Relaxed structures from a DFT study of a free-standing (011) film of 8 cation layers cut from polar orthorhombic (Pca21) ZrO2; polar axis c, at -1.5% biaxial strain, with 1 × (OH⁻ added on the positive face and H⁺ added on the negative face) per 37 Å² cell

They can include metastable forms, forms that only their symmetry keeps from distorting, and reference structures, such as a clean host or a free molecule. Many lattices were held, and may come from another functional. Learned potentials proposed many of the starting structures, and made any amorphous part.

A film (2 H, 33 O and 16 Zr atoms), relaxed in r2SCAN+rVV10:
51
Lattice="5.1941 0 0 0 7.0673 0 0 0 30.1" pbc="T T F"
H 4.618 7.066 6.995
O 5.041 6.681 7.763
O 3.976 1.776 9.544
Zr 0.1 0.181 9.618
O 1.326 1.845 9.608
O 0.891 5.283 10.024
Zr 0.026 3.413 10.15
O 3.5 4.418 10.105
Zr 2.726 1.709 11.19
O 3.909 6.933 11.225
Zr 2.429 5.382 11.448
O 1.295 0.211 11.572
O 1.608 3.401 11.844
O 4.426 2.678 11.921
O 3.842 5.13 13.11
Zr 4.998 7.059 13.152
O 1.258 5.453 13.403
O 3.188 0.971 13.483
Zr 0.16 3.623 13.488
O 0.659 1.6 14.059
O 3.942 3.376 14.999
Zr 2.771 5.263 14.998
Zr 2.44 1.767 15.176
O 4.551 6.368 15.245
O 1.37 3.682 15.269
O 1.932 6.879 15.865
O 3.812 1.604 16.813
Zr 5.012 3.453 16.908
Zr 0.142 0.025 16.984
O 1.212 1.884 17.088
O 3.25 4.623 17.076
O 0.661 5.128 17.64
O 3.959 6.882 18.602
Zr 2.742 1.711 18.667
Zr 2.423 5.286 18.794
O 1.367 0.101 18.911
O 4.489 2.894 18.948
O 1.871 3.354 19.464
Zr 5.025 6.958 20.433
O 3.784 5.145 20.46
O 3.288 1.097 20.676
Zr 0.083 3.546 20.813
O 1.209 5.397 20.752
O 0.698 1.566 21.215
Zr 2.399 1.73 22.325
O 3.869 3.308 22.335
Zr 2.689 5.171 22.255
O 4.547 6.382 22.498
O 1.417 3.599 22.591
H 0.128 6.528 23.07
O 2.034 6.947 23.105

A film (2 H, 33 O and 16 Zr atoms), relaxed in r2SCAN+rVV10:
51
Lattice="5.1941 0 0 0 7.0673 0 0 0 30" pbc="T T F"
H 0.233 6.117 6.991
O 5.135 6.742 7.652
Zr 0.135 0.182 9.519
O 4.003 1.771 9.459
O 1.357 1.85 9.514
O 0.914 5.264 9.915
O 3.521 4.406 10.008
Zr 0.049 3.399 10.071
Zr 2.747 1.697 11.093
O 3.921 6.919 11.125
Zr 2.446 5.37 11.344
O 1.299 0.198 11.452
O 4.439 2.664 11.838
O 1.623 3.39 11.755
O 3.857 5.119 13.011
Zr 5.008 7.048 13.052
O 1.272 5.449 13.304
O 3.194 0.949 13.387
Zr 0.174 3.617 13.397
O 0.669 1.588 13.963
O 3.951 3.365 14.902
Zr 2.783 5.254 14.9
Zr 2.449 1.755 15.079
O 4.564 6.355 15.147
O 1.381 3.673 15.173
O 1.944 6.868 15.772
O 3.822 1.593 16.715
Zr 5.021 3.442 16.811
Zr 0.151 0.013 16.886
O 1.222 1.873 16.99
O 3.26 4.612 16.978
O 0.67 5.117 17.543
O 3.968 6.871 18.505
Zr 2.751 1.7 18.568
Zr 2.431 5.276 18.697
O 1.375 0.09 18.815
O 4.498 2.883 18.85
O 1.88 3.343 19.367
Zr 5.033 6.947 20.338
O 3.792 5.135 20.364
O 3.297 1.085 20.578
Zr 0.092 3.535 20.714
O 1.218 5.386 20.656
O 0.706 1.555 21.119
Zr 2.409 1.719 22.227
O 3.878 3.296 22.235
Zr 2.697 5.16 22.16
O 4.557 6.369 22.402
O 1.426 3.588 22.496
H 0.135 6.517 22.977
O 2.044 6.937 23.009

A film (2 H, 33 O and 16 Zr atoms), relaxed in r2SCAN+rVV10:
51
Lattice="5.1941 0 0 0 7.0673 0 0 0 30.3" pbc="T T F"
H 4.646 0.023 7.004
O 5.073 6.701 7.767
Zr 0.123 0.19 9.626
O 3.999 1.785 9.555
O 1.349 1.854 9.619
O 0.914 5.292 10.03
O 3.524 4.43 10.117
Zr 0.05 3.422 10.163
Zr 2.748 1.716 11.2
O 3.931 6.942 11.235
Zr 2.449 5.39 11.457
O 1.316 0.219 11.581
O 4.443 2.69 11.933
O 1.625 3.41 11.853
O 3.86 5.141 13.123
Zr 5.018 0 13.163
O 1.274 5.462 13.413
O 3.206 0.976 13.492
Zr 0.177 3.632 13.5
O 0.677 1.613 14.061
O 3.956 3.382 15.014
Zr 2.789 5.279 15.008
Zr 2.451 1.768 15.183
O 1.394 3.687 15.278
O 4.567 6.386 15.264
O 1.933 6.89 15.868
O 3.823 1.59 16.825
Zr 5.028 3.462 16.908
Zr 0.162 0.016 17.022
O 1.22 1.879 17.103
O 3.275 4.677 17.08
O 0.691 5.137 17.635
Zr 2.763 1.71 18.658
O 3.986 6.888 18.693
Zr 2.433 5.263 18.809
O 4.505 2.961 18.887
O 1.423 0.069 18.96
O 1.85 3.357 19.443
O 3.793 5.047 20.501
Zr 4.98 6.903 20.547
O 3.522 1.442 20.635
Zr 0.116 3.374 20.824
O 1.17 5.34 20.9
O 0.904 1.439 21.212
Zr 2.747 5.068 22.273
Zr 2.59 1.628 22.356
O 4.073 6.759 22.444
O 3.987 3.341 22.479
O 1.526 3.41 22.589
H 0.756 6.824 23.296
O 1.732 6.85 23.271
